Relaxed structures: amorphous As25S75

A learned potential made each cell by melting and quenching, and DFT then relaxed it at 0 K.

A cell of the glass, with its volume free (As24S73), relaxed in r2SCAN+rVV10:
97
Lattice="13.8444 0 0 0 13.8444 0 0 0 13.8444" pbc="T T T"
S 0.254 1.372 0.075
S 3.136 7.623 0.331
S 8.168 2.622 0.412
S 10.803 10.609 0.545
As 8.196 5.596 0.682
S 8.111 7.92 0.739
As 13.824 6.151 0.792
As 12.568 13.747 0.877
S 5.994 5.376 1.179
As 4.785 9.064 1.163
S 1.409 4.489 1.308
S 4.871 2.049 1.531
S 5.67 12.192 1.547
S 11.816 5.506 1.608
As 1.644 8.666 1.664
S 3.1 10.434 1.856
S 7.655 12.571 1.914
S 11.633 1.631 2.084
S 8.013 2.751 2.433
S 13.796 12.676 2.529
As 5.962 3.683 2.693
As 2.974 5.504 2.675
S 1.692 13.69 2.805
S 10.404 0.583 3.345
As 0.975 1.907 3.501
S 1.996 7.328 3.541
As 12.098 6.661 3.557
S 11.449 10.101 3.597
As 9.414 9.078 3.69
As 4.736 12.367 3.689
S 9.937 6.882 4.144
As 7.717 12.577 4.243
S 3.038 2.515 4.285
S 6.033 0.21 4.463
S 6.224 10.88 4.541
S 12.319 4.598 4.617
S 2.499 4.443 4.691
S 12.45 9.613 5.317
S 8.072 3.443 5.388
As 10.778 1.439 5.482
S 13.785 1.418 5.463
S 5.642 5.842 5.76
S 9.026 9.762 5.806
S 7.177 7.156 6.019
As 0.281 13.093 6.005
S 8.559 1.541 6.084
S 0.84 7.511 6.437
S 10.93 13.199 6.488
S 12.522 4.897 6.593
As 6.299 3.906 6.787
As 10.808 8.801 6.79
S 3.372 11.949 6.911
S 2.278 13.661 6.969
S 2.644 6.859 7.115
S 3.747 8.588 7.323
S 10.558 4.583 7.403
S 6.668 12.691 7.696
S 12.567 13.377 7.687
S 5.928 0.699 8.004
S 1.663 3.818 8.003
S 13.724 8.149 8.145
As 7.005 7.132 8.313
S 0.687 10.032 8.441
S 10.931 10.362 8.424
S 7.26 4.869 8.576
S 0.677 2.22 8.803
S 3.532 3.715 8.858
S 3.702 11.408 8.878
S 9.162 7.369 9.07
As 2.751 9.389 9.207
S 10.961 4.705 9.364
S 7.476 10.198 9.357
As 7.856 12.412 9.598
S 11.497 2.809 10.025
As 9.516 9.424 9.961
As 4.954 0.624 10.112
S 3.765 5.284 10.198
S 13.485 2.854 10.465
S 6.303 2.383 10.566
S 6.092 12.772 11.019
S 1.068 6.284 11.57
S 11.523 11.897 11.623
As 12.617 9.837 11.703
S 2.711 4.951 11.882
S 1.896 11.246 11.996
S 5.634 7.967 12.102
S 1.045 0.556 12.226
S 8.199 5.654 12.236
S 5.396 3.045 12.277
As 7.939 7.89 12.346
S 13.331 5.468 12.511
S 5.367 9.827 12.899
S 9.905 11.595 12.87
S 2.435 12.988 12.875
S 0.446 10.357 13.167
S 11.371 8.902 13.34
As 6.211 1.467 13.692

A cell of the glass, with its volume free (As26S77), relaxed in r2SCAN+rVV10:
103
Lattice="14.1396 0 0 0 14.1396 0 0 0 14.1396" pbc="T T T"
S 9.04 6.221 0.103
As 13.664 12.025 0.515
S 2.304 10.374 0.586
S 1.771 12.358 0.624
S 13.057 8.16 0.689
S 2.034 4.432 0.754
S 12.412 6.203 0.758
S 1.899 6.426 0.79
S 10.822 3.093 0.965
S 0.114 1.066 1.101
As 5.893 10.38 1.176
S 4.046 3.974 1.338
S 7.894 11.335 1.531
S 9.944 13.92 1.742
As 4.558 6.088 1.959
S 11.814 8.951 2.109
S 8.487 0.931 2.595
S 13.224 12.343 2.717
As 9.494 3.01 2.806
S 6.484 5.295 2.89
As 12.387 5.716 3.011
As 1.491 7.064 3.053
As 13.878 0.305 3.236
S 7.115 7.261 3.155
As 9.337 7.135 3.464
S 2.014 0.122 3.602
S 0.351 5.23 3.678
S 12.517 7.907 3.727
S 11.362 2.345 3.929
S 3.465 6.326 3.926
S 2.356 10.693 3.868
S 4.168 11.638 4.147
S 9.145 9.265 4.198
S 5.556 10.178 4.438
S 10.078 13.164 5.05
As 5.119 1.55 5.066
S 3.209 2.86 5.088
S 2.17 1.132 5.405
As 1.07 11.589 5.52
S 11.776 12.148 5.525
S 6.93 2.874 5.594
S 9.411 6.278 5.616
As 10.493 1.235 5.74
S 1.816 8.299 6.167
S 0.207 9.557 6.234
As 8.974 8.388 6.338
S 12.59 0.967 6.533
S 6.789 7.844 6.515
As 5.666 9.78 6.707
S 12.386 5.439 6.75
S 7.372 11.301 6.936
S 2.64 11.897 7.121
S 5.147 0.722 7.181
As 7.368 1.278 7.155
S 11.8 11.81 7.531
S 10.747 4.176 7.577
S 14.02 4.733 7.678
S 4.054 6.723 7.909
S 3.591 4.752 8.091
As 1.977 7.527 8.328
As 12.257 13.932 8.439
S 1.252 12.361 8.529
S 9.997 14.025 8.591
S 8.259 10.755 8.707
S 7.765 2.629 8.968
S 11.717 3.298 9.089
S 10.779 8.238 9.233
As 0.428 10.309 9.32
S 9.27 6.888 9.511
S 2.482 9.385 9.527
As 13.689 5.997 9.58
As 9.25 1.369 10.144
S 3.874 4.333 10.104
S 6.133 8.8 10.134
S 6.834 10.723 10.184
S 11.956 4.721 10.54
S 1.882 0.729 10.575
S 7.973 13.686 10.702
As 5.015 1.17 10.848
S 2.746 5.687 11.117
S 11.709 8.522 11.053
S 0.815 4.964 11.16
As 7.923 7.803 11.161
S 12.479 11.976 11.155
S 3.403 13.699 11.157
S 6.934 5.817 11.393
As 10.678 10.503 11.417
S 0.126 11.056 11.499
S 6.712 0.361 12.082
S 1.43 1.91 12.37
S 4.577 2.47 12.736
As 3.556 10.473 12.81
As 9.719 4.179 13.45
S 4.454 8.373 13.364
S 2.985 1.478 13.545
As 8.525 11.75 13.547
S 5.167 11.768 13.634
S 7.631 3.363 13.744
As 6.935 5.53 13.724
S 10.389 10.411 13.652
S 6.404 8.758 13.781
S 9.485 13.826 13.894
S 13.02 14.107 14.062

A cell of the glass, with its volume free (As24S73), relaxed in r2SCAN+rVV10:
97
Lattice="13.7348 0 0 0 13.7348 0 0 0 13.7348" pbc="T T T"
S 10.893 2.9 0.159
S 10.658 7.942 0.22
As 1.087 3.475 0.296
S 6.42 4.265 0.279
S 13.649 9.631 0.65
S 13.399 5.207 0.667
As 6.351 10.049 0.697
S 9.012 12.642 0.655
S 1.257 6.543 0.796
S 4.085 9.746 0.83
S 12.764 11.452 0.902
As 5.619 1.1 1.287
As 8.956 2.476 1.291
S 7.144 7.974 1.338
S 3.874 2.504 1.532
S 7.993 4.496 1.587
S 2.771 12.994 1.615
S 0.374 1.816 1.681
S 9.604 10.97 1.696
S 4.68 13.022 2.339
S 11.467 11.355 2.495
S 1.28 7.477 2.618
As 2.333 1.219 2.673
As 5.726 7.867 3.113
S 10.082 2.417 3.345
S 11.66 5.406 3.254
S 13.372 4.383 4.025
S 2.248 6.261 3.965
S 6.202 9.906 4.071
S 0.003 13.063 4.187
S 6.973 6.398 4.383
S 5.541 4.966 4.596
S 10.262 5.549 4.624
S 9.214 3.583 4.683
S 3.049 10.002 4.803
S 6.245 1.751 5.051
As 8.106 9.318 5.133
S 9.324 11.264 5.133
S 0.708 5.64 5.2
S 1.101 9.679 5.303
S 6.676 13.547 5.516
As 12.582 1.978 5.563
S 4.285 2.063 5.555
As 1.651 13.558 5.695
As 12.481 12.244 5.915
S 1.01 1.896 6.311
S 4.669 5.34 6.451
S 3.708 10.995 6.488
S 11.394 0.335 6.682
S 12.065 3.69 6.93
S 1.429 8.465 6.924
S 11.025 9.145 6.889
S 7.498 9.802 7.279
S 0.534 12.335 7.327
As 9.49 10.862 7.365
S 7.49 13.521 7.409
As 4.227 3.342 7.471
S 8.434 4.861 7.611
S 7.879 6.737 8.245
As 2.946 9.661 8.175
S 6.109 2.64 8.579
S 11.409 8.137 8.606
S 6.043 12.888 8.68
S 9.714 1.993 8.837
As 11.903 2.687 8.941
S 2.765 6.042 8.885
S 6.265 6.618 9.497
As 9.142 4.039 9.627
S 12.786 9.307 9.646
S 1.53 0.899 9.65
S 2.083 11.034 9.741
As 5.151 1.003 9.814
As 1.513 4.362 9.767
S 11.296 4.694 9.845
S 12.016 13.212 10.241
As 1.956 7.461 10.457
As 0.569 12.8 10.473
S 3.246 3.493 10.971
S 9.158 7.007 11.145
S 0.598 5.821 11.225
S 11.832 9.956 11.342
S 4.963 10.727 11.456
S 6.612 0.982 11.607
As 2.195 1.614 11.718
As 6.972 6.575 11.706
S 3.679 7.454 11.966
S 10.427 1.996 12.119
S 0.162 2.62 12.136
S 7.167 4.318 12.108
S 6.598 9.755 12.157
S 9.549 12.384 12.432
As 11.467 13.67 12.42
As 3.234 9.625 12.49
S 1.06 12.594 12.482
S 10.135 6.322 12.817
As 12.572 8.371 12.802
S 5.451 13.732 12.987

A cell of the glass, with its volume free (As26S77), relaxed in r2SCAN+rVV10:
103
Lattice="14.0204 0 0 0 14.0204 0 0 0 14.0204" pbc="T T T"
S 13.159 1.346 0.058
S 12.685 6.386 0.259
As 11.9 13.484 0.352
S 4.72 10.847 0.483
S 7.867 12.952 0.451
S 2.815 2.504 0.759
As 2.648 6.213 0.988
S 9.137 11.469 0.974
S 13.462 12.045 1.112
S 5.349 4.416 1.743
As 7.904 9.632 1.688
S 3.078 10.967 1.756
S 6.042 1.494 1.928
S 8.766 5.466 1.992
S 1.597 7.944 2.011
S 4.627 6.227 2.209
S 12.315 6.415 2.334
S 9.83 8.683 2.463
S 11.982 3.054 2.608
S 8.768 3.499 2.555
S 2.878 2.131 2.671
S 3.02 9.224 2.786
S 13.174 4.715 2.982
As 13.914 13.033 3.085
S 4.944 2.995 3.266
S 6.016 0.096 3.382
S 7.125 10.697 3.574
S 12.403 10.148 3.689
S 10.348 3.19 3.834
S 11.829 13.543 3.808
As 10.724 11.592 4.249
S 0.098 11.108 4.256
S 7.834 0.25 4.359
As 2.073 5.302 4.518
S 7.402 7.311 4.557
As 9.348 8.468 4.705
As 6.019 9.085 4.758
S 4.093 4.519 5.031
S 10.512 6.57 5.178
S 2.787 13.316 5.425
S 2.23 7.367 5.535
S 7.69 1.835 5.663
S 4.481 12.223 5.798
S 12.273 7.189 6.02
S 0.843 4.218 6.093
S 10.645 11.43 6.53
S 6.775 10.221 6.591
As 4.054 6.899 6.74
S 11.968 2.57 6.795
S 10.993 0.765 7.042
As 12.518 10.297 7.109
As 1.752 12.166 7.069
S 13.921 13.493 7.095
As 2.581 3.542 7.384
S 10.69 4.001 7.522
S 7.377 1.144 7.557
S 11.852 8.174 7.763
S 3.884 8.962 7.833
S 5.344 1.069 7.861
As 5.052 12.839 7.972
S 8.425 6.59 8.053
S 5.855 9.297 8.215
S 3.244 5.49 8.403
S 2.965 13.136 8.774
S 11.19 0.101 8.937
As 6.379 6.272 9.018
S 1.299 2.89 9.194
S 11.567 4.803 9.217
As 13.249 13.097 9.19
S 9.038 9.748 9.336
S 12.644 10.904 9.283
S 6.407 4.108 9.816
S 1.341 8.264 9.938
As 9.142 7.553 9.983
As 12.238 2.894 10.309
As 1.071 4.803 10.371
S 8.99 2.149 10.685
As 1.627 10.351 10.809
As 8.354 4.332 10.898
S 7.049 7.291 10.922
S 9.115 12.69 11.085
S 3.899 10.033 11.275
S 12.201 7.723 11.39
As 9.381 10.483 11.453
S 13.535 3.954 11.829
S 10.617 2.375 11.904
As 0.439 7.644 11.925
As 13.684 0.524 12.026
S 2.913 0.753 11.997
S 2.716 4.361 11.963
S 4.113 5.823 12.053
S 7.207 10.389 12.222
S 12.335 12.745 12.239
As 7.171 12.624 12.255
S 1.53 13.295 12.394
S 4.218 11.519 12.64
S 0.688 9.75 12.789
S 7.644 4.363 13.074
S 3.354 7.382 13.205
S 9.341 7.406 13.3
As 11.505 8.19 13.48
S 3.968 1.015 13.691
As 9.589 5.181 13.88

A cell of the glass, with its volume free (As24S73), relaxed in r2SCAN+rVV10:
97
Lattice="13.8239 0 0 0 13.8239 0 0 0 13.8239" pbc="T T T"
S 0.586 9.232 0.259
As 12.514 3.334 0.56
S 2.559 9.408 0.618
As 9.261 4.549 0.756
As 0.781 6.095 0.921
S 8.141 6.506 1.138
S 0.662 3.875 1.516
S 5.87 0.717 1.63
S 12.268 1.373 1.726
S 11.264 4.783 1.814
As 10.225 10.269 1.869
S 6.637 12.655 1.862
As 2.957 11.189 2.052
S 10.32 12.498 2.302
S 8.016 3.601 2.426
S 8.916 1.763 2.54
S 3.505 6.59 2.718
S 4.21 0.96 2.795
S 8.185 10.172 2.839
S 4.602 10.01 3.069
S 4.872 5.239 3.302
As 8.337 12.354 3.443
S 11.29 7.618 3.531
S 11.558 9.645 3.653
S 1.432 10.837 3.689
As 12.219 1.965 3.878
S 1.456 8.831 3.941
As 3.678 8.32 4.246
S 9.931 1.504 4.269
S 3.704 3.819 4.424
S 4.782 2.129 4.455
S 7.856 7.147 4.693
S 12.796 13.791 4.817
S 10.187 4.874 4.928
As 10.061 7.062 5.408
S 5.2 12.801 5.756
S 7.107 10.115 5.869
As 0.539 0.676 6.303
S 13.434 4.27 6.32
S 7.132 8.091 6.332
S 13.416 6.286 6.49
As 5.014 10.674 6.493
As 11.221 3.767 6.603
S 5.994 4.769 6.582
S 10.195 10.599 6.583
S 6.945 13.4 6.639
S 12.276 9.835 6.791
S 1.024 12.443 7.066
As 3.857 7.063 7.702
As 4.407 3.591 7.843
S 7.574 4.927 7.85
S 13.015 1.326 8.087
S 8.153 2.982 8.117
S 2.788 5.131 8.163
S 1.884 8.193 8.197
S 11.87 13.489 8.325
S 10.826 5.097 8.361
S 9.633 11.071 8.431
As 12.557 6.538 8.588
S 12.754 10.112 8.691
S 5.504 11.049 8.669
S 4.571 0.432 8.789
As 6.487 13.049 8.828
As 13.636 12.256 9.01
S 8.423 9.59 9.282
S 2.621 9.686 9.38
S 5.015 7.691 9.589
S 9.515 7.886 9.607
S 13.646 5.002 9.818
S 5.297 3.887 9.927
As 6.944 2.357 9.985
S 1.972 0.885 10.234
S 3.574 8.554 10.791
As 4.052 0.547 11.007
S 10.901 8.153 11.053
As 0.819 6.471 11.196
S 3.729 12.158 11.569
S 12.728 0.854 11.673
S 8 3.491 11.656
S 9.396 12.832 11.714
S 9.674 2.29 11.82
As 0.845 1.944 11.933
S 2.448 5.067 11.865
As 6.638 10.564 11.998
S 0.266 9.971 12.129
S 12.337 10.987 12.206
As 7.934 7.206 12.799
S 8.686 11.304 12.812
S 9.31 0.719 13.046
S 13.223 6.049 12.982
S 10.124 7.721 12.965
S 5.114 11.917 13.051
As 12.619 13.029 13.285
S 1.034 12.746 13.454
S 2.81 6.096 13.572
S 6.683 8.981 13.614
S 1.598 0.834 13.807

A cell of the glass, with its volume free (As26S77), relaxed in r2SCAN+rVV10:
103
Lattice="14.0247 0 0 0 14.0247 0 0 0 14.0247" pbc="T T T"
S 1.417 6.577 0.092
S 6.845 7.775 0.17
S 4.874 10.507 0.626
S 9.638 9.329 0.659
As 3.006 0.041 0.798
S 13.756 3.959 0.791
S 8.938 4.347 1.135
S 13.205 0.488 1.261
S 4.202 3.464 1.624
S 11.969 3.573 1.693
As 5.582 12.376 1.691
S 8.847 0.067 1.849
S 4.144 7.356 1.751
As 10.35 12.308 1.823
As 6.982 5.18 1.933
As 5.782 8.92 1.926
S 8.909 10.59 2.12
S 12.81 7.119 2.235
S 0.029 13.035 2.369
S 6.046 3.194 2.586
As 12.407 9.258 2.679
S 1.704 9.573 2.667
S 3.671 13.053 2.728
As 11.983 1.572 2.851
As 2.495 7.516 3.332
S 7.641 14.02 3.463
S 8.091 6.219 3.65
S 11.172 12.389 3.919
S 0.204 9.81 4.033
As 1.062 0.171 4.109
S 13.72 1.929 4.28
S 10.92 8.485 4.268
S 6.466 6.899 4.692
S 5.376 11.163 4.886
S 8.567 1.082 4.982
S 3.257 2.418 4.959
As 9.608 11.297 5.21
As 9.508 4.029 5.321
S 3.51 8.114 5.267
S 4.971 1.371 5.39
S 3.492 4.403 5.397
As 3.271 10.389 5.38
S 0.007 5.751 5.586
S 0.457 12.702 5.795
S 11.047 9.684 5.903
S 7.406 3.93 6.258
S 10.309 5.796 6.508
S 10.775 2.585 6.637
S 13.13 7.299 6.556
As 7.94 13.604 6.626
As 7.247 6.097 6.786
S 0.614 4.306 6.912
S 7.243 9.353 6.931
As 5.835 11.165 7.14
S 9.868 12.526 7.101
S 4.789 0.422 7.191
S 2.603 4.724 7.23
S 0.967 13.937 7.345
S 0.459 8.617 7.386
S 3.731 10.469 7.599
As 11.386 4.324 7.903
S 5.382 5.578 8.015
S 13.16 0.529 8.127
S 8.119 0.875 8.426
As 5.993 1.719 8.673
S 4.706 7.382 8.674
As 8.243 9.534 8.976
As 13.481 8.522 9.429
S 2.867 2.093 9.523
S 9.953 3.766 9.617
As 12.285 11.574 9.581
S 7.987 7.53 9.934
S 6.408 10.655 9.905
S 12.98 13.716 9.976
S 0.228 10.535 10.071
S 1.044 2.689 10.155
S 5.641 0.31 10.404
S 2.493 12.802 10.484
S 0.86 7.148 10.618
As 5.833 7.307 10.641
S 10.606 5.034 11.106
As 3.525 0.658 11.175
S 2.4 8.289 11.24
S 9.47 11.552 11.339
S 12.604 4.736 11.369
S 5.686 9.441 11.368
S 9.209 0.815 11.621
S 11.469 11.158 11.676
S 1.368 3.71 11.967
S 7.168 3.907 12.17
S 2.982 11.71 12.164
S 5.225 3.303 12.405
S 8.783 13.007 12.563
As 13.387 3.008 12.744
S 10.048 1.974 13.06
S 8.059 9.201 13.385
As 1.935 8.705 13.497
S 13.756 9.235 13.455
S 1.824 12.319 13.71
As 8.027 2.683 13.925
S 4.444 4.498 13.907
As 13.237 7.075 13.974
S 5.084 13.776 13.986
